Relaxed structures: Ni2Mo3O8

In Ni2Mo3O8, one Ni atom in 4 (4-fold site) was replaced by Al, Cr or Ga. All runs used one cell of 26 atoms, in which the atoms and the lattice relaxed.

Ni2Mo3O8 (P63mc), spin-polarized, relaxed in HISS:
{"group": "P6_3mc", "cell": {"a": 5.691, "c": 9.92}, "sites": [["Mo", "6c", 0.145, 0.2899, 0.6991], ["Ni", "2b", "1/3", "2/3", 0.4368], ["Ni", "2b", "1/3", "2/3", 0.9988], ["O", "2a", 0, 0, 0.0588], ["O", "2b", "1/3", "2/3", 0.8002], ["O", "6c", 0.023, 0.5115, 0.5835], ["O", "6c", 0.1683, 0.3366, 0.3135]]}

Al substituting for Ni (4-fold site) in Ni2Mo3O8 (P63mc), 1 in 4, spin-polarized, relaxed in r2SCAN:
{"group": "P3m1", "cell": {"a": 5.729, "c": 9.778}, "sites": [["Al", "1b", "1/3", "2/3", 0.0045], ["Mo", "3d", 0.1456, 0.2912, 0.7016], ["Mo", "3d", 0.2867, 0.1434, 0.1961], ["Ni", "1b", "1/3", "2/3", 0.4363], ["Ni", "1c", "2/3", "1/3", 0.4956], ["Ni", "1c", "2/3", "1/3", 0.9333], ["O", "1a", 0, 0, 0.0515], ["O", "1a", 0, 0, 0.5579], ["O", "1b", "1/3", "2/3", 0.8208], ["O", "1c", "2/3", "1/3", 0.2945], ["O", "3d", 0.0218, 0.5109, 0.5852], ["O", "3d", 0.1691, 0.3381, 0.3179], ["O", "3d", 0.3377, 0.1689, 0.819], ["O", "3d", 0.502, 0.0039, 0.0706]]}

Al substituting for Ni (4-fold site) in Ni2Mo3O8 (P63mc), 1 in 4, spin-polarized, relaxed in PBEsol:
{"group": "P3m1", "cell": {"a": 5.714, "c": 9.682}, "sites": [["Al", "1b", "1/3", "2/3", 0.0037], ["Mo", "3d", 0.1467, 0.2933, 0.6999], ["Mo", "3d", 0.2906, 0.1453, 0.1979], ["Ni", "1b", "1/3", "2/3", 0.4351], ["Ni", "1c", "2/3", "1/3", 0.4999], ["Ni", "1c", "2/3", "1/3", 0.9292], ["O", "1a", 0, 0, 0.0543], ["O", "1a", 0, 0, 0.5559], ["O", "1b", "1/3", "2/3", 0.8194], ["O", "1c", "2/3", "1/3", 0.2969], ["O", "3d", 0.0216, 0.5108, 0.583], ["O", "3d", 0.1692, 0.3385, 0.3168], ["O", "3d", 0.3374, 0.1687, 0.8191], ["O", "3d", 0.5023, 0.0047, 0.0736]]}

Cr substituting for Ni (4-fold site) in Ni2Mo3O8 (P63mc), 1 in 4, spin-polarized, relaxed in PBEsol:
{"group": "P3m1", "cell": {"a": 5.724, "c": 9.76}, "sites": [["Cr", "1b", "1/3", "2/3", 0.0017], ["Mo", "3d", 0.1468, 0.2937, 0.6992], ["Mo", "3d", 0.2923, 0.1461, 0.2002], ["Ni", "1b", "1/3", "2/3", 0.4359], ["Ni", "1c", "2/3", "1/3", 0.5003], ["Ni", "1c", "2/3", "1/3", 0.93], ["O", "1a", 0, 0, 0.0571], ["O", "1a", 0, 0, 0.5568], ["O", "1b", "1/3", "2/3", 0.8107], ["O", "1c", "2/3", "1/3", 0.3009], ["O", "3d", 0.0218, 0.5109, 0.5829], ["O", "3d", 0.1714, 0.3429, 0.3163], ["O", "3d", 0.3397, 0.1699, 0.8168], ["O", "3d", 0.5116, 0.0231, 0.0753]]}

Ga substituting for Ni (4-fold site) in Ni2Mo3O8 (P63mc), 1 in 4, spin-polarized, relaxed in r2SCAN:
{"group": "P3m1", "cell": {"a": 5.743, "c": 9.829}, "sites": [["Ga", "1b", "1/3", "2/3", 0.0034], ["Mo", "3d", 0.1454, 0.2907, 0.7], ["Mo", "3d", 0.2868, 0.1434, 0.1984], ["Ni", "1b", "1/3", "2/3", 0.4368], ["Ni", "1c", "2/3", "1/3", 0.4962], ["Ni", "1c", "2/3", "1/3", 0.9317], ["O", "1a", 0, 0, 0.0544], ["O", "1a", 0, 0, 0.5571], ["O", "1b", "1/3", "2/3", 0.8142], ["O", "1c", "2/3", "1/3", 0.2963], ["O", "3d", 0.0219, 0.5109, 0.5846], ["O", "3d", 0.1696, 0.3393, 0.3184], ["O", "3d", 0.3369, 0.1685, 0.8174], ["O", "3d", 0.5073, 0.0145, 0.0731]]}

Ga substituting for Ni (4-fold site) in Ni2Mo3O8 (P63mc), 1 in 4, spin-polarized, relaxed in PBEsol:
{"group": "P3m1", "cell": {"a": 5.727, "c": 9.737}, "sites": [["Ga", "1b", "1/3", "2/3", 0.0026], ["Mo", "3d", 0.1463, 0.2926, 0.6982], ["Mo", "3d", 0.2906, 0.1453, 0.2004], ["Ni", "1b", "1/3", "2/3", 0.4358], ["Ni", "1c", "2/3", "1/3", 0.5003], ["Ni", "1c", "2/3", "1/3", 0.9268], ["O", "1a", 0, 0, 0.0574], ["O", "1a", 0, 0, 0.5551], ["O", "1b", "1/3", "2/3", 0.813], ["O", "1c", "2/3", "1/3", 0.2988], ["O", "3d", 0.0215, 0.5108, 0.5825], ["O", "3d", 0.1698, 0.3397, 0.3176], ["O", "3d", 0.3367, 0.1683, 0.8173], ["O", "3d", 0.5078, 0.0155, 0.076]]}
